Relaxed crystal structures

Ag16Mg7Ga8GeF56 (C2/m), relaxed in r2SCAN:
{"group": "C2/m", "cell": {"a": 14.565, "b": 20.477, "c": 10.536, "beta": 133.13}, "sites": [["Ag", "2a", 0, 0, 0], ["Ag", "2b", 0, 0.5, 0], ["Ag", "4f", 0.25, 0.25, 0.5], ["Ag", "4h", 0, 0.2564, 0.5], ["Ag", "4i", 0.2416, 0, 0.9959], ["Ag", "8j", 0.0024, 0.3722, 0.7596], ["Ag", "8j", 0.007, 0.1243, 0.2646], ["Mg", "2c", 0, 0, 0.5], ["Mg", "4e", 0.25, 0.25, 0], ["Mg", "4g", 0, 0.2511, 0], ["Mg", "4i", 0.2464, 0, 0.4984], ["Ga", "8j", 0.2432, 0.1271, 0.2431], ["Ga", "8j", 0.2482, 0.125, 0.7517], ["Ge", "2d", 0, 0.5, 0.5], ["F", "4i", 0.074, 0, 0.3993], ["F", "4i", 0.4243, 0, 0.6162], ["F", "8j", 0.0775, 0.2537, 0.9046], ["F", "8j", 0.1161, 0.1838, 0.18], ["F", "8j", 0.1166, 0.0679, 0.6728], ["F", "8j", 0.1198, 0.3189, 0.1728], ["F", "8j", 0.1308, 0.0844, 0.0228], ["F", "8j", 0.1319, 0.4286, 0.7076], ["F", "8j", 0.1407, 0.175, 0.5408], ["F", "8j", 0.1443, 0.3333, 0.5316], ["F", "8j", 0.144, 0.4236, 0.0362], ["F", "8j", 0.1935, 0.0662, 0.3202], ["F", "8j", 0.1953, 0.1778, 0.8367], ["F", "8j", 0.1962, 0.3114, 0.8169], ["F", "8j", 0.2026, 0.4298, 0.3352]]}

Ag16BiMg8Ga7F56 (C2/m), relaxed in r2SCAN:
{"group": "C2/m", "cell": {"a": 15.368, "b": 14.65, "c": 12.81, "beta": 126.85}, "sites": [["Ag", "2a", 0, 0, 0], ["Ag", "2b", 0, 0.5, 0], ["Ag", "4e", 0.25, 0.25, 0], ["Ag", "4h", 0, 0.2586, 0.5], ["Ag", "4i", 0.2661, 0, 0.5214], ["Ag", "8j", 0.0099, 0.1272, 0.2447], ["Ag", "8j", 0.025, 0.3698, 0.7546], ["Bi", "2c", 0, 0, 0.5], ["Mg", "8j", 0.2441, 0.123, 0.248], ["Mg", "8j", 0.2451, 0.1307, 0.7519], ["Ga", "2d", 0, 0.5, 0.5], ["Ga", "4f", 0.25, 0.25, 0.5], ["Ga", "4g", 0, 0.256, 0], ["Ga", "4i", 0.252, 0, 0.0025], ["F", "4i", 0.0773, 0, 0.394], ["F", "4i", 0.099, 0, 0.9109], ["F", "4i", 0.1923, 0, 0.2403], ["F", "4i", 0.2515, 0, 0.7144], ["F", "4i", 0.4076, 0, 0.0964], ["F", "4i", 0.447, 0, 0.6007], ["F", "8j", 0.0656, 0.2539, 0.9139], ["F", "8j", 0.0827, 0.1198, 0.6365], ["F", "8j", 0.0907, 0.1601, 0.1143], ["F", "8j", 0.0944, 0.3495, 0.1173], ["F", "8j", 0.0963, 0.2599, 0.4028], ["F", "8j", 0.0991, 0.4074, 0.6105], ["F", "8j", 0.2118, 0.2563, 0.7652], ["F", "8j", 0.2276, 0.1551, 0.3858], ["F", "8j", 0.2289, 0.409, 0.8813], ["F", "8j", 0.2395, 0.0948, 0.8963], ["F", "8j", 0.2478, 0.3406, 0.3937]]}

Ag16Mg8ScGa7F56 (C2/m), relaxed in r2SCAN:
{"group": "C2/m", "cell": {"a": 15.39, "b": 14.541, "c": 12.766, "beta": 126.8}, "sites": [["Ag", "2a", 0, 0, 0], ["Ag", "2b", 0, 0.5, 0], ["Ag", "4e", 0.25, 0.25, 0], ["Ag", "4h", 0, 0.2513, 0.5], ["Ag", "4i", 0.2601, 0, 0.5174], ["Ag", "8j", 0.0125, 0.1226, 0.2485], ["Ag", "8j", 0.0142, 0.3708, 0.7521], ["Mg", "8j", 0.2483, 0.124, 0.2498], ["Mg", "8j", 0.249, 0.373, 0.2471], ["Sc", "2c", 0, 0, 0.5], ["Ga", "2d", 0, 0.5, 0.5], ["Ga", "4f", 0.25, 0.25, 0.5], ["Ga", "4g", 0, 0.2511, 0], ["Ga", "4i", 0.2518, 0, 0.0014], ["F", "4i", 0.0696, 0, 0.4055], ["F", "4i", 0.0984, 0, 0.9103], ["F", "4i", 0.1981, 0, 0.2462], ["F", "4i", 0.2908, 0, 0.7451], ["F", "4i", 0.4063, 0, 0.0947], ["F", "4i", 0.4432, 0, 0.5974], ["F", "8j", 0.0632, 0.2489, 0.9094], ["F", "8j", 0.0932, 0.1562, 0.114], ["F", "8j", 0.0932, 0.3447, 0.1143], ["F", "8j", 0.0953, 0.1009, 0.622], ["F", "8j", 0.0961, 0.2517, 0.408], ["F", "8j", 0.0963, 0.4062, 0.6118], ["F", "8j", 0.2065, 0.2524, 0.7559], ["F", "8j", 0.2283, 0.4072, 0.8828], ["F", "8j", 0.2289, 0.1548, 0.3862], ["F", "8j", 0.2332, 0.3423, 0.3863], ["F", "8j", 0.2352, 0.0949, 0.8914]]}

Ag16Mg8InGa7F56 (C2/m), relaxed in r2SCAN:
{"group": "C2/m", "cell": {"a": 15.388, "b": 14.557, "c": 12.773, "beta": 126.75}, "sites": [["Ag", "2a", 0, 0, 0], ["Ag", "2b", 0, 0.5, 0], ["Ag", "4e", 0.25, 0.25, 0], ["Ag", "4h", 0, 0.2529, 0.5], ["Ag", "4i", 0.2643, 0, 0.5209], ["Ag", "8j", 0.0106, 0.1238, 0.249], ["Ag", "8j", 0.0189, 0.3699, 0.7537], ["Mg", "8j", 0.247, 0.1238, 0.2497], ["Mg", "8j", 0.2497, 0.3722, 0.2466], ["In", "2c", 0, 0, 0.5], ["Ga", "2d", 0, 0.5, 0.5], ["Ga", "4f", 0.25, 0.25, 0.5], ["Ga", "4g", 0, 0.2517, 0], ["Ga", "4i", 0.2519, 0, 0.0019], ["F", "4i", 0.0748, 0, 0.4065], ["F", "4i", 0.0986, 0, 0.9099], ["F", "4i", 0.1966, 0, 0.245], ["F", "4i", 0.2838, 0, 0.7399], ["F", "4i", 0.4065, 0, 0.095], ["F", "4i", 0.4462, 0, 0.6004], ["F", "8j", 0.0639, 0.2494, 0.9105], ["F", "8j", 0.0921, 0.1053, 0.6276], ["F", "8j", 0.0926, 0.1567, 0.1141], ["F", "8j", 0.0932, 0.3454, 0.1148], ["F", "8j", 0.0961, 0.2545, 0.4069], ["F", "8j", 0.0974, 0.4065, 0.6106], ["F", "8j", 0.2075, 0.2534, 0.7579], ["F", "8j", 0.2277, 0.1548, 0.3858], ["F", "8j", 0.2284, 0.4078, 0.882], ["F", "8j", 0.2368, 0.0952, 0.8934], ["F", "8j", 0.2377, 0.3419, 0.3885]]}

Ag16Mg8Ga7SbF56 (C2/m), relaxed in r2SCAN:
{"group": "C2/m", "cell": {"a": 15.368, "b": 14.612, "c": 12.798, "beta": 126.73}, "sites": [["Ag", "2a", 0, 0, 0], ["Ag", "2b", 0, 0.5, 0], ["Ag", "4e", 0.25, 0.25, 0], ["Ag", "4h", 0, 0.2434, 0.5], ["Ag", "4i", 0.2353, 0, 0.4786], ["Ag", "8j", 0.01, 0.3739, 0.2458], ["Ag", "8j", 0.0226, 0.13, 0.7543], ["Mg", "8j", 0.2454, 0.3767, 0.2488], ["Mg", "8j", 0.2479, 0.3705, 0.7532], ["Ga", "2c", 0, 0, 0.5], ["Ga", "4f", 0.25, 0.25, 0.5], ["Ga", "4g", 0, 0.246, 0], ["Ga", "4i", 0.2478, 0, 0.9974], ["Sb", "2d", 0, 0.5, 0.5], ["F", "4i", 0.0538, 0, 0.3999], ["F", "4i", 0.0927, 0, 0.9042], ["F", "4i", 0.2317, 0, 0.2719], ["F", "4i", 0.3057, 0, 0.7574], ["F", "4i", 0.4008, 0, 0.0887], ["F", "4i", 0.4253, 0, 0.6032], ["F", "8j", 0.065, 0.2482, 0.9126], ["F", "8j", 0.0859, 0.386, 0.6333], ["F", "8j", 0.0915, 0.3415, 0.1141], ["F", "8j", 0.0935, 0.1525, 0.1162], ["F", "8j", 0.0962, 0.2418, 0.4042], ["F", "8j", 0.0983, 0.093, 0.6106], ["F", "8j", 0.2101, 0.245, 0.7624], ["F", "8j", 0.2283, 0.0915, 0.8812], ["F", "8j", 0.2276, 0.345, 0.3857], ["F", "8j", 0.2385, 0.4049, 0.8955], ["F", "8j", 0.2447, 0.1588, 0.3922]]}

Ag16Mg8Ga7AlF56 (C2/m), relaxed in r2SCAN:
{"group": "C2/m", "cell": {"a": 15.331, "b": 14.487, "c": 12.698, "beta": 126.84}, "sites": [["Ag", "2a", 0, 0, 0], ["Ag", "2b", 0, 0.5, 0], ["Ag", "4e", 0.25, 0.25, 0], ["Ag", "4h", 0, 0.2503, 0.5], ["Ag", "4i", 0.2448, 0, 0.4851], ["Ag", "8j", 0.2416, 0.3729, 0.7499], ["Ag", "8j", 0.2419, 0.3787, 0.2521], ["Mg", "8j", 0.0011, 0.3761, 0.2526], ["Mg", "8j", 0.0016, 0.1257, 0.7502], ["Ga", "2c", 0, 0, 0.5], ["Ga", "4f", 0.25, 0.25, 0.5], ["Ga", "4g", 0, 0.2498, 0], ["Ga", "4i", 0.2498, 0, 0.0014], ["Al", "2d", 0, 0.5, 0.5], ["F", "4i", 0.0466, 0, 0.2518], ["F", "4i", 0.1536, 0, 0.585], ["F", "4i", 0.1875, 0, 0.0941], ["F", "4i", 0.3128, 0, 0.91], ["F", "4i", 0.3522, 0, 0.4079], ["F", "4i", 0.4517, 0, 0.7532], ["F", "8j", 0.0139, 0.4106, 0.6079], ["F", "8j", 0.0187, 0.156, 0.1139], ["F", "8j", 0.0187, 0.344, 0.1142], ["F", "8j", 0.0244, 0.0942, 0.6167], ["F", "8j", 0.0471, 0.2515, 0.7464], ["F", "8j", 0.1538, 0.157, 0.3859], ["F", "8j", 0.1545, 0.2515, 0.0929], ["F", "8j", 0.1552, 0.4065, 0.882], ["F", "8j", 0.1567, 0.095, 0.8887], ["F", "8j", 0.1573, 0.3455, 0.3864], ["F", "8j", 0.1878, 0.2511, 0.5926]]}

Ag16Mg7Ga8SnF56 (C2/m), relaxed in r2SCAN:
{"group": "C2/m", "cell": {"a": 14.613, "b": 20.506, "c": 10.525, "beta": 133.06}, "sites": [["Ag", "2a", 0, 0, 0], ["Ag", "2b", 0, 0.5, 0], ["Ag", "4f", 0.25, 0.25, 0.5], ["Ag", "4h", 0, 0.26, 0.5], ["Ag", "4i", 0.2316, 0, 0.9837], ["Ag", "8j", 0.0018, 0.3727, 0.7626], ["Ag", "8j", 0.0108, 0.1248, 0.2715], ["Mg", "2c", 0, 0, 0.5], ["Mg", "4e", 0.25, 0.25, 0], ["Mg", "4g", 0, 0.2517, 0], ["Mg", "4i", 0.244, 0, 0.4973], ["Ga", "8j", 0.2398, 0.1278, 0.2388], ["Ga", "8j", 0.247, 0.1254, 0.7521], ["Sn", "2d", 0, 0.5, 0.5], ["F", "4i", 0.0716, 0, 0.3957], ["F", "4i", 0.4244, 0, 0.63], ["F", "8j", 0.0776, 0.2552, 0.9044], ["F", "8j", 0.1154, 0.068, 0.6719], ["F", "8j", 0.1156, 0.1848, 0.1825], ["F", "8j", 0.1203, 0.3194, 0.172], ["F", "8j", 0.1241, 0.0872, 0.0166], ["F", "8j", 0.1401, 0.1774, 0.5445], ["F", "8j", 0.1402, 0.4274, 0.7255], ["F", "8j", 0.1451, 0.3359, 0.5315], ["F", "8j", 0.1453, 0.4247, 0.0389], ["F", "8j", 0.194, 0.0652, 0.3178], ["F", "8j", 0.1963, 0.176, 0.8426], ["F", "8j", 0.1981, 0.3085, 0.814], ["F", "8j", 0.2098, 0.4281, 0.3435]]}
